Relaxed structures: I41/amd In2S3(001) on I-42m Cu2HgGeS4(001)

1 cell of In2S3(001) on 2 of Cu2HgGeS4(001), with [010] along [110]; the film is strained by +1.6% and +1.6% in the plane and −2.0% along its normal. The learned potential PET-MAD placed the film on the substrate, for up to three pairs of terminations. DFT then relaxed up to 6 Å on each side of the interface, with the rest of the substrate held and the rest of the film rigid, and the same atoms of each slab alone.

The interface (20 Cu, 10 Ge, 10 Hg, 24 In and 76 S atoms), relaxed in r2SCAN+rVV10:
140
Lattice="5.4911 5.4911 0 -5.4911 5.4911 0 0 0 61.44" pbc="T T F"
Cu 0.001 2.759 6.854
Cu 0.001 8.25 6.854
S -3.825 4.066 6.984
S 1.667 4.066 6.984
S -1.653 6.927 6.985
S 3.838 6.927 6.985
Hg -0.002 5.491 8.32
Hg 5.489 5.491 8.32
Ge -2.745 2.746 8.449
Ge 2.746 2.746 8.449
S 1.494 1.497 9.842
S -1.488 3.991 9.843
S 1.494 6.988 9.842
S -1.488 9.482 9.843
Cu 0.002 2.743 11.028
Cu -2.743 5.487 11.017
Cu 2.748 5.487 11.017
Cu 0.002 8.234 11.028
S -1.236 1.236 12.218
S -4.255 4.255 12.218
S 1.236 4.255 12.218
S -1.236 6.727 12.218
Ge 0 0 13.633
Hg -2.746 2.746 13.633
Hg 2.746 2.746 13.633
Ge 0 5.491 13.633
S 1.236 1.236 15.048
S -1.236 4.255 15.048
S 4.255 4.255 15.048
S 1.236 6.727 15.048
Cu 0 2.746 16.243
Cu -2.746 5.491 16.243
Cu 2.746 5.491 16.243
Cu 0 8.237 16.243
S -1.51 1.51 17.438
S -3.981 3.981 17.438
S 1.51 3.981 17.438
S -1.51 7.001 17.438
Hg 0 0 18.853
Ge -2.746 2.746 18.853
Ge 2.746 2.746 18.853
Hg 0 5.491 18.853
S 1.51 1.51 20.267
S -1.51 3.981 20.267
S 3.981 3.981 20.267
S 1.51 7.001 20.267
Cu 0 2.746 21.463
Cu -2.746 5.491 21.463
Cu 2.746 5.491 21.463
Cu 0 8.237 21.463
S -1.236 1.236 22.658
S -4.256 4.256 22.658
S 1.236 4.255 22.658
S -1.236 6.727 22.658
Ge 0 0 24.073
Hg -2.746 2.746 24.073
Hg 2.746 2.746 24.073
Ge 0 5.491 24.073
S 1.236 1.236 25.487
S -1.236 4.255 25.487
S 4.256 4.256 25.487
S 1.236 6.727 25.487
Cu 0.009 2.754 26.658
Cu -2.766 5.469 26.687
Cu 2.755 5.5 26.678
Cu 0.007 8.238 26.701
S -1.59 7.057 27.848
S -1.466 1.498 27.85
S 1.461 4.033 27.855
S 1.55 9.421 27.917
Hg -0.283 5.359 29.194
Hg -5.281 5.663 29.238
Ge -2.647 2.716 29.336
Ge 2.632 2.781 29.306
S 1.699 6.676 30.529
S -1.417 9.517 30.507
S -1.509 3.931 30.809
S -3.928 7.038 30.801
Cu -0.179 7.726 30.851
Cu 0.066 2.775 32.064
S 1.236 9.523 32.941
S -1.115 6.994 32.988
In 4.108 4.109 33.23
S 1.48 4.27 33.243
In 1.537 6.958 33.241
S 4.152 6.775 33.253
In -2.703 5.486 34.207
In -1.232 1.398 35.795
S 1.423 1.453 35.767
S -1.282 4.081 35.766
In 1.375 4.137 35.787
S 4.082 4.211 35.824
S 1.548 6.817 35.827
In 0.067 8.258 37.215
S -1.234 1.464 38.31
S 1.369 4.069 38.309
In 1.328 1.504 38.417
In -1.192 4.03 38.416
S -3.919 4.273 38.525
S -1.434 6.75 38.524
S -1.438 4.271 41.009
S -3.92 6.755 41.01
In -1.198 6.998 41.118
In 1.334 9.515 41.116
S 1.367 6.956 41.226
S -1.231 9.558 41.225
In 0.067 2.768 42.302
S -1.258 6.936 43.744
In 1.439 6.882 43.749
In -1.304 9.629 43.749
S 1.393 9.575 43.744
S 1.49 4.191 43.754
S 4.137 6.829 43.751
In -2.68 5.511 45.198
S 4.111 4.208 46.272
S 1.512 6.813 46.272
In 1.547 4.252 46.38
In 4.078 6.768 46.378
S 1.305 1.525 46.489
S -1.173 4.008 46.488
S -1.173 1.523 48.97
S 1.31 4.006 48.972
In -1.418 4.246 49.08
In -3.937 6.776 49.082
S -3.978 4.209 49.188
S -1.377 6.812 49.188
In 2.814 5.511 50.264
S 1.345 6.978 51.573
S -1.211 9.535 51.57
In -3.993 4.194 51.728
S -1.334 4.165 51.748
In -1.363 6.823 51.729
S -4.022 6.854 51.748
In 0.07 2.767 53.34
In 1.445 6.879 54.086
In -1.307 9.63 54.081
S -1.167 7.021 54.244
S 1.305 9.489 54.245
S 1.607 4.302 54.613
S 4.022 6.717 54.61

The strained slab of I41/amd In2S3(001) alone (24 In and 36 S atoms), relaxed in r2SCAN+rVV10:
60
Lattice="5.4911 5.4911 0 -5.4911 5.4911 0 0 0 35.84" pbc="T T F"
S -1.137 7.045 7.058
S 1.278 9.459 7.059
S 1.584 4.275 7.416
S 4.048 6.738 7.416
In 1.442 6.881 7.571
In -1.301 9.623 7.57
In -2.675 5.507 8.332
In -1.255 1.436 9.938
S 1.413 1.418 9.919
S -1.273 4.104 9.919
In 1.395 4.086 9.937
S 4.103 4.218 10.092
S 1.529 6.794 10.092
In 0.071 8.253 11.442
S -1.232 1.459 12.478
S 1.371 4.065 12.477
In 1.329 1.5 12.585
In -1.19 4.025 12.585
S -3.917 4.269 12.693
S -1.432 6.745 12.692
S -1.437 4.266 15.177
S -3.918 6.751 15.178
In -1.197 6.993 15.286
In 1.335 9.51 15.284
S 1.369 6.952 15.394
S -1.229 9.554 15.393
In 0.068 2.763 16.47
S 1.491 4.187 17.922
S 4.139 6.825 17.919
S -1.256 6.931 17.912
In 1.441 6.878 17.917
In -1.302 9.625 17.916
S 1.395 9.57 17.912
In -2.678 5.507 19.366
S 4.113 4.204 20.44
S 1.513 6.808 20.44
In 1.548 4.248 20.548
In 4.08 6.763 20.546
S 1.306 1.52 20.657
S -1.171 4.004 20.656
S -1.171 1.519 23.138
S 1.312 4.001 23.14
In -1.417 4.242 23.248
In -3.935 6.771 23.25
S -3.977 4.205 23.356
S -1.375 6.807 23.356
In 2.815 5.507 24.432
S 1.347 6.974 25.741
S -1.21 9.53 25.738
In -3.991 4.189 25.896
S -1.332 4.161 25.916
S -4.02 6.85 25.916
In -1.361 6.819 25.897
In 0.072 2.763 27.508
In -1.305 9.626 28.25
In 1.447 6.875 28.254
S -1.165 7.016 28.412
S 1.307 9.485 28.413
S 1.608 4.298 28.781
S 4.024 6.713 28.778
